Relaxed structures from a DFT study of N on Si's site at the 30° Shockley partial in Si (Fd-3m)

They can include metastable forms and reference structures, such as a clean host or a free molecule. Learned potentials proposed many of the starting structures, and made any amorphous part.

The defect in the perfect supercell (NSi575, charge +1), relaxed in r2SCAN:
576
Lattice="20.0042 -18.8602 0 20.0042 18.8602 0 0 0 15.3993" pbc="T T T"
Si 20.005 -16.503 -0.001
Si 22.229 -15.714 -0.001
Si 15.559 -13.367 -0.002
Si 17.782 -12.577 -0.001
Si 11.114 -10.22 0
Si 17.784 -10.218 -0.001
Si 13.337 -9.432 0
Si 20.008 -9.429 0
Si 13.337 -7.074 0.001
Si 20.013 -7.071 0
Si 8.889 -6.289 0.001
Si 15.561 -6.287 0
Si 8.89 -3.931 0.001
Si 15.559 -3.929 0
Si 22.23 -3.928 -0.001
Si 28.895 -3.929 0.004
Si 35.568 -3.927 0
Si 4.446 -3.143 0
Si 11.113 -3.144 0.001
Si 17.782 -3.14 0
Si 24.452 -3.142 -0.001
Si 4.446 -0.785 0
Si 11.113 -0.786 0
Si 17.78 -0.781 0.001
Si 24.449 -0.785 0
Si 37.784 -0.788 -0.001
Si 6.669 0.002 -0.001
Si 13.335 0 0.001
Si 20.003 0.003 0.001
Si 26.673 -0.003 -0.001
Si 6.67 2.361 0
Si 13.335 2.359 0.001
Si 20.002 2.36 0.001
Si 26.673 2.354 -0.001
Si 8.891 3.147 -0.002
Si 15.555 3.15 0.002
Si 22.226 3.144 0.001
Si 35.561 3.133 -0.001
Si 8.892 5.506 -0.001
Si 15.555 5.51 0.001
Si 22.226 5.502 0.001
Si 28.898 5.491 0
Si 17.779 6.29 -0.001
Si 24.449 6.285 0
Si 31.119 6.282 0
Si 11.114 8.641 0
Si 24.448 8.643 0.001
Si 20.001 9.432 -0.001
Si 26.672 9.426 0.001
Si 19.996 11.788 0.001
Si 26.669 11.784 0.001
Si 22.221 12.574 0.002
Si 22.227 14.931 0.001
Si 32.21 -6.273 1.835
Si 18.895 -15.717 1.924
Si 18.897 -13.359 1.924
Si 25.562 -13.358 1.924
Si 14.449 -12.579 1.924
Si 21.121 -12.571 1.923
Si 14.45 -10.22 1.924
Si 21.124 -10.213 1.923
Si 27.787 -10.215 1.925
Si 10.002 -9.434 1.926
Si 16.673 -9.431 1.924
Si 23.35 -9.427 1.921
Si 10 -7.075 1.927
Si 16.675 -7.073 1.925
Si 23.373 -7.07 1.91
Si 30.006 -7.07 1.93
Si 12.225 -6.288 1.926
Si 18.899 -6.284 1.924
Si 25.611 -6.285 1.902
Si 5.555 -3.931 1.926
Si 12.225 -3.93 1.926
Si 18.894 -3.925 1.926
Si 25.567 -3.93 1.921
Si 32.227 -3.929 1.93
Si 7.779 -3.144 1.925
Si 14.448 -3.143 1.926
Si 21.117 -3.141 1.925
Si 27.785 -3.144 1.929
Si 34.45 -3.145 1.923
Si 1.108 -0.787 1.924
Si 7.779 -0.785 1.925
Si 14.447 -0.784 1.926
Si 21.115 -0.783 1.926
Si 27.788 -0.79 1.921
Si 34.453 -0.79 1.925
Si 3.332 -0.001 1.924
Si 10.002 0.002 1.924
Si 16.668 0.006 1.927
Si 23.338 0.001 1.925
Si 30.023 -0.047 1.902
Si 36.675 -0.001 1.925
Si 30.017 2.324 1.91
Si 3.334 2.358 1.924
Si 10.002 2.361 1.924
Si 16.667 2.365 1.927
Si 23.337 2.359 1.926
Si 36.676 2.356 1.924
Si 5.557 3.144 1.924
Si 12.224 3.148 1.924
Si 18.89 3.147 1.926
Si 25.561 3.141 1.925
Si 32.231 3.131 1.921
Si 12.222 5.508 1.924
Si 18.89 5.505 1.925
Si 25.56 5.499 1.926
Si 32.231 5.492 1.923
Si 7.781 6.288 1.925
Si 14.428 6.334 1.9
Si 21.113 6.288 1.926
Si 27.785 6.279 1.925
Si 21.111 8.645 1.925
Si 27.784 8.639 1.926
Si 14.421 8.713 1.89
Si 10.004 9.433 1.923
Si 16.656 9.44 1.914
Si 23.335 9.429 1.926
Si 16.597 11.79 1.89
Si 23.331 11.787 1.926
Si 18.843 12.576 1.9
Si 25.556 12.57 1.927
Si 18.886 14.931 1.924
Si 21.112 15.715 1.924
Si 20.005 -16.502 3.85
Si 22.228 -15.716 3.85
Si 15.562 -13.36 3.849
Si 22.229 -13.359 3.849
Si 17.785 -12.573 3.849
Si 24.451 -12.573 3.849
Si 11.115 -10.221 3.849
Si 17.787 -10.215 3.849
Si 24.453 -10.215 3.849
Si 13.339 -9.433 3.85
Si 20.012 -9.428 3.848
Si 26.676 -9.429 3.85
Si 20.021 -7.07 3.844
Si 26.68 -7.073 3.849
Si 22.25 -6.286 3.84
Si 22.231 -3.928 3.848
Si 35.561 -3.927 3.849
Si 4.441 -3.146 3.849
Si 24.453 -3.145 3.848
Si 4.443 -0.788 3.849
Si 11.113 -0.784 3.85
Si 24.453 -0.787 3.848
Si 31.122 -0.792 3.849
Si 37.786 -0.785 3.85
Si 0 0 3.849
Si 6.666 -0.001 3.85
Si 13.335 0.004 3.85
Si 26.676 -0.002 3.848
Si 33.343 -0.003 3.85
Si 6.667 2.357 3.85
Si 13.333 2.364 3.849
Si 26.675 2.354 3.848
Si 33.343 2.354 3.849
Si 8.889 3.144 3.85
Si 28.904 3.122 3.84
Si 35.565 3.142 3.849
Si 15.549 3.169 3.842
Si 8.889 5.501 3.85
Si 15.543 5.536 3.835
Si 28.901 5.484 3.844
Si 11.11 6.289 3.849
Si 17.772 6.297 3.845
Si 31.12 6.28 3.849
Si 11.11 8.646 3.849
Si 17.768 8.654 3.845
Si 13.327 9.443 3.843
Si 19.992 9.435 3.845
Si 13.33 11.792 3.805
Si 19.966 11.79 3.835
Si 15.544 12.578 3.843
Si 22.2 12.573 3.842
Si 22.221 14.93 3.849
Si 17.779 15.719 3.849
Si 13.34 -7.074 3.851
Si 8.886 -6.29 3.852
Si 15.565 -6.287 3.851
Si 28.897 -6.282 3.854
Si 8.889 -3.931 3.85
Si 15.561 -3.928 3.851
Si 28.895 -3.928 3.853
Si 11.113 -3.143 3.85
Si 17.782 -3.138 3.852
Si 31.116 -3.146 3.854
Si 17.779 -0.777 3.853
Si 20.004 0.004 3.852
Si 20.001 2.362 3.852
Si 22.225 3.145 3.852
Si 22.224 5.503 3.852
Si 24.448 6.285 3.851
Si 24.445 8.643 3.852
Si 26.671 9.424 3.852
Si 26.665 11.783 3.853
Si 18.895 -15.716 5.775
Si 18.895 -13.358 5.775
Si 25.561 -13.36 5.775
Si 14.451 -12.575 5.775
Si 21.118 -12.572 5.775
Si 14.452 -10.217 5.775
Si 21.12 -10.214 5.775
Si 27.784 -10.217 5.775
Si 16.676 -9.43 5.775
Si 23.343 -9.429 5.775
Si 10.002 -7.076 5.775
Si 16.683 -7.072 5.775
Si 23.346 -7.072 5.775
Si 30.009 -7.073 5.774
Si 12.226 -6.288 5.775
Si 18.911 -6.285 5.775
Si 25.567 -6.285 5.775
Si 32.225 -6.283 5.775
Si 5.552 -3.932 5.775
Si 12.225 -3.929 5.775
Si 18.897 -3.927 5.775
Si 25.562 -3.929 5.775
Si 32.231 -3.931 5.774
Si 7.776 -3.146 5.775
Si 14.448 -3.141 5.775
Si 21.12 -3.143 5.775
Si 27.782 -3.141 5.775
Si 34.451 -3.142 5.775
Si 1.11 -0.786 5.775
Si 7.777 -0.788 5.775
Si 14.446 -0.781 5.775
Si 21.118 -0.785 5.775
Si 27.785 -0.786 5.775
Si 34.454 -0.786 5.775
Si 3.333 -0.001 5.775
Si 10 0 5.775
Si 16.664 0.019 5.775
Si 23.342 -0.001 5.775
Si 30.008 -0.005 5.775
Si 36.676 0.001 5.775
Si 3.334 2.357 5.775
Si 10 2.358 5.775
Si 16.659 2.385 5.775
Si 23.34 2.357 5.775
Si 30.011 2.35 5.775
Si 36.676 2.358 5.775
Si 5.556 3.143 5.775
Si 12.222 3.147 5.775
Si 25.564 3.14 5.775
Si 32.232 3.139 5.775
Si 18.887 3.153 5.775
Si 12.221 5.505 5.775
Si 18.882 5.511 5.775
Si 25.562 5.497 5.775
Si 32.233 5.497 5.775
Si 7.778 6.286 5.775
Si 14.439 6.302 5.775
Si 21.107 6.292 5.775
Si 27.79 6.27 5.775
Si 27.786 8.632 5.775
Si 14.44 8.659 5.774
Si 21.102 8.65 5.775
Si 10 9.431 5.774
Si 16.662 9.435 5.775
Si 23.328 9.43 5.775
Si 30.007 9.424 5.775
Si 16.654 11.789 5.775
Si 23.31 11.787 5.775
Si 18.876 12.576 5.775
Si 25.542 12.57 5.775
Si 18.887 14.932 5.775
Si 21.111 15.717 5.775
Si 20.005 -16.502 7.7
Si 22.228 -15.716 7.7
Si 15.562 -13.36 7.7
Si 22.229 -13.359 7.7
Si 17.785 -12.573 7.701
Si 24.451 -12.573 7.7
Si 11.115 -10.221 7.7
Si 17.787 -10.215 7.701
Si 24.453 -10.215 7.7
Si 13.339 -9.433 7.7
Si 20.012 -9.428 7.702
Si 26.676 -9.429 7.7
Si 13.34 -7.074 7.699
Si 20.021 -7.07 7.705
Si 26.68 -7.073 7.7
Si 8.886 -6.29 7.698
Si 15.565 -6.287 7.698
Si 22.25 -6.285 7.709
Si 28.897 -6.282 7.694
Si 8.889 -3.931 7.699
Si 15.561 -3.928 7.699
Si 22.231 -3.928 7.702
Si 28.894 -3.928 7.696
Si 35.561 -3.927 7.7
Si 4.441 -3.146 7.7
Si 11.113 -3.143 7.699
Si 17.782 -3.138 7.698
Si 24.453 -3.145 7.702
Si 31.115 -3.146 7.694
Si 4.443 -0.788 7.7
Si 11.112 -0.784 7.7
Si 17.779 -0.777 7.697
Si 24.453 -0.787 7.702
Si 31.122 -0.792 7.7
Si 37.786 -0.785 7.699
Si 0 0 7.7
Si 6.666 -0.001 7.7
Si 13.335 0.004 7.7
Si 20.004 0.004 7.698
Si 26.676 -0.002 7.702
Si 33.343 -0.003 7.7
Si 6.667 2.357 7.7
Si 13.333 2.364 7.7
Si 20.001 2.362 7.698
Si 26.675 2.354 7.702
Si 33.343 2.354 7.7
Si 8.889 3.143 7.7
Si 22.225 3.145 7.698
Si 28.904 3.122 7.709
Si 35.565 3.142 7.7
Si 15.549 3.169 7.708
Si 8.889 5.501 7.699
Si 15.543 5.536 7.714
Si 22.223 5.503 7.698
Si 28.901 5.484 7.705
Si 11.11 6.289 7.7
Si 17.772 6.297 7.704
Si 24.448 6.285 7.698
Si 31.12 6.28 7.701
Si 11.11 8.646 7.7
Si 24.445 8.643 7.698
Si 17.768 8.654 7.705
Si 13.327 9.443 7.706
Si 19.992 9.435 7.704
Si 26.671 9.424 7.697
Si 13.331 11.792 7.745
Si 19.966 11.79 7.714
Si 26.665 11.783 7.696
Si 15.545 12.578 7.706
Si 22.2 12.573 7.708
Si 22.22 14.93 7.7
Si 17.779 15.719 7.7
Si 18.895 -15.717 9.626
Si 18.897 -13.359 9.626
Si 25.562 -13.358 9.625
Si 14.449 -12.579 9.626
Si 21.121 -12.571 9.626
Si 14.45 -10.22 9.625
Si 21.124 -10.213 9.627
Si 27.787 -10.215 9.624
Si 10.002 -9.434 9.624
Si 16.673 -9.431 9.625
Si 23.35 -9.427 9.628
Si 10 -7.075 9.623
Si 16.675 -7.073 9.625
Si 23.373 -7.07 9.639
Si 30.006 -7.07 9.618
Si 12.225 -6.288 9.623
Si 18.899 -6.284 9.625
Si 25.611 -6.285 9.648
Si 5.555 -3.931 9.624
Si 12.225 -3.93 9.624
Si 18.894 -3.925 9.624
Si 25.567 -3.93 9.628
Si 32.228 -3.929 9.618
Si 7.779 -3.144 9.624
Si 14.448 -3.143 9.624
Si 21.117 -3.141 9.625
Si 27.784 -3.143 9.62
Si 34.451 -3.145 9.626
Si 1.108 -0.787 9.626
Si 7.779 -0.785 9.625
Si 14.447 -0.784 9.624
Si 21.115 -0.783 9.624
Si 27.788 -0.79 9.628
Si 34.453 -0.789 9.624
Si 3.332 -0.001 9.626
Si 10.002 0.002 9.625
Si 16.668 0.006 9.623
Si 23.338 0.001 9.624
Si 30.023 -0.047 9.648
Si 36.675 -0.001 9.625
Si 30.018 2.324 9.639
Si 3.334 2.358 9.625
Si 10.002 2.361 9.625
Si 16.667 2.366 9.623
Si 23.337 2.359 9.624
Si 36.676 2.356 9.625
Si 5.557 3.144 9.625
Si 12.224 3.148 9.626
Si 18.89 3.148 9.624
Si 25.561 3.141 9.625
Si 32.231 3.132 9.628
Si 12.222 5.507 9.626
Si 18.889 5.505 9.624
Si 25.56 5.499 9.624
Si 32.231 5.492 9.627
Si 7.781 6.288 9.624
Si 14.428 6.334 9.65
Si 21.113 6.288 9.624
Si 27.785 6.279 9.625
Si 21.111 8.646 9.624
Si 27.784 8.639 9.624
Si 10.003 9.433 9.626
Si 16.656 9.44 9.636
Si 23.334 9.429 9.624
Si 23.331 11.787 9.623
Si 18.843 12.576 9.65
Si 25.556 12.57 9.623
Si 18.887 14.931 9.626
Si 21.112 15.715 9.626
Si 32.209 -6.272 9.715
Si 14.421 8.713 9.66
Si 16.596 11.79 9.66
Si 11.114 -10.22 11.549
Si 13.337 -9.432 11.549
Si 20.008 -9.429 11.55
Si 13.337 -7.074 11.549
Si 8.889 -6.289 11.549
Si 15.561 -6.287 11.549
Si 8.89 -3.931 11.549
Si 15.559 -3.929 11.549
Si 28.895 -3.928 11.545
Si 35.568 -3.926 11.549
Si 4.446 -3.144 11.549
Si 11.113 -3.144 11.549
Si 17.782 -3.14 11.549
Si 4.446 -0.785 11.549
Si 11.113 -0.786 11.549
Si 17.78 -0.781 11.549
Si 24.449 -0.785 11.55
Si 13.335 0 11.549
Si 20.003 0.003 11.549
Si 6.67 2.361 11.55
Si 13.335 2.359 11.549
Si 20.002 2.36 11.549
Si 22.226 3.144 11.549
Si 15.555 3.15 11.548
Si 8.892 5.506 11.55
Si 15.555 5.51 11.549
Si 22.226 5.502 11.549
Si 28.898 5.491 11.55
Si 24.449 6.285 11.549
Si 31.119 6.282 11.55
Si 11.113 8.64 11.549
Si 24.448 8.643 11.549
Si 26.672 9.426 11.549
Si 19.996 11.788 11.549
Si 26.669 11.784 11.549
Si 22.221 12.574 11.548
Si 22.227 14.931 11.549
Si 20.005 -16.503 11.55
Si 22.229 -15.714 11.551
Si 15.559 -13.367 11.551
Si 22.233 -13.356 11.551
Si 17.782 -12.577 11.55
Si 24.458 -12.567 11.551
Si 17.784 -10.218 11.55
Si 24.462 -10.21 11.553
Si 26.69 -9.422 11.552
Si 20.013 -7.071 11.55
Si 26.744 -7.072 11.587
Si 22.239 -6.285 11.551
Si 29.001 -6.272 11.584
Si 22.23 -3.928 11.55
Si 31.14 -3.248 11.584
Si 24.452 -3.142 11.55
Si 31.142 -0.854 11.587
Si 37.784 -0.788 11.55
Si 0 0 11.551
Si 6.669 0.002 11.55
Si 26.673 -0.003 11.55
Si 33.34 -0.019 11.552
Si 33.34 2.344 11.553
Si 26.673 2.354 11.55
Si 8.891 3.147 11.551
Si 28.899 3.13 11.551
Si 35.561 3.133 11.551
Si 11.114 6.283 11.551
Si 17.779 6.29 11.55
Si 17.778 8.647 11.551
Si 20.001 9.432 11.55
Si 13.293 9.505 11.62
Si 15.476 12.59 11.62
Si 17.786 15.719 11.552
Si 13.181 11.899 11.814
Si 18.882 -15.734 13.474
Si 18.888 -13.371 13.474
Si 25.584 -13.331 13.474
Si 14.448 -12.577 13.474
Si 21.113 -12.578 13.474
Si 14.449 -10.219 13.474
Si 21.117 -10.219 13.474
Si 27.831 -10.152 13.474
Si 10.002 -9.434 13.474
Si 16.672 -9.431 13.474
Si 23.343 -9.43 13.474
Si 10.001 -7.075 13.474
Si 16.674 -7.073 13.474
Si 23.353 -7.073 13.474
Si 30.321 -6.962 13.474
Si 12.225 -6.288 13.474
Si 18.899 -6.285 13.474
Si 25.581 -6.285 13.475
N 32.23 -6.286 13.474
Si 32.23 -4.265 13.474
Si 5.556 -3.931 13.474
Si 12.225 -3.93 13.474
Si 18.894 -3.927 13.474
Si 25.565 -3.928 13.474
Si 34.41 -3.246 13.474
Si 7.779 -3.145 13.474
Si 14.447 -3.143 13.474
Si 21.117 -3.141 13.474
Si 27.788 -3.146 13.474
Si 34.409 -0.852 13.474
Si 1.116 -0.781 13.474
Si 7.779 -0.787 13.474
Si 14.447 -0.785 13.474
Si 21.114 -0.784 13.474
Si 27.784 -0.79 13.474
Si 3.34 0.008 13.474
Si 10.002 -0.001 13.474
Si 16.668 0.005 13.474
Si 23.337 0.001 13.474
Si 30.011 -0.021 13.475
Si 36.647 -0.044 13.474
Si 30.012 2.342 13.474
Si 36.658 2.327 13.474
Si 3.344 2.369 13.474
Si 10.001 2.357 13.474
Si 16.667 2.365 13.475
Si 23.337 2.358 13.474
Si 12.224 3.141 13.475
Si 18.891 3.146 13.475
Si 25.561 3.141 13.474
Si 32.23 3.136 13.474
Si 5.57 3.162 13.474
Si 12.224 5.498 13.474
Si 18.891 5.504 13.474
Si 25.561 5.499 13.474
Si 32.23 5.495 13.474
Si 7.812 6.329 13.474
Si 14.444 6.285 13.475
Si 21.114 6.287 13.474
Si 27.785 6.279 13.474
Si 14.447 8.641 13.474
Si 21.113 8.645 13.474
Si 27.784 8.639 13.474
Si 16.666 9.434 13.475
Si 23.336 9.429 13.475
Si 10.086 9.503 13.474
Si 16.674 11.791 13.475
Si 23.332 11.787 13.474
Si 18.895 12.579 13.475
Si 25.557 12.571 13.474
Si 18.898 14.935 13.474
Si 21.121 15.721 13.475
Si 13.181 11.899 15.134
Si 13.294 9.505 15.328
Si 15.476 12.59 15.329
Si 22.233 -13.356 15.397
Si 24.458 -12.567 15.397
Si 24.462 -10.21 15.395
Si 26.69 -9.421 15.396
Si 26.744 -7.071 15.362
Si 22.239 -6.285 15.398
Si 29.001 -6.272 15.364
Si 31.14 -3.249 15.363
Si 31.141 -0.854 15.362
Si -0.001 0 15.397
Si 33.339 -0.02 15.396
Si 33.34 2.343 15.395
Si 28.899 3.13 15.398
Si 11.114 6.284 15.397
Si 17.778 8.647 15.397
Si 17.786 15.719 15.397
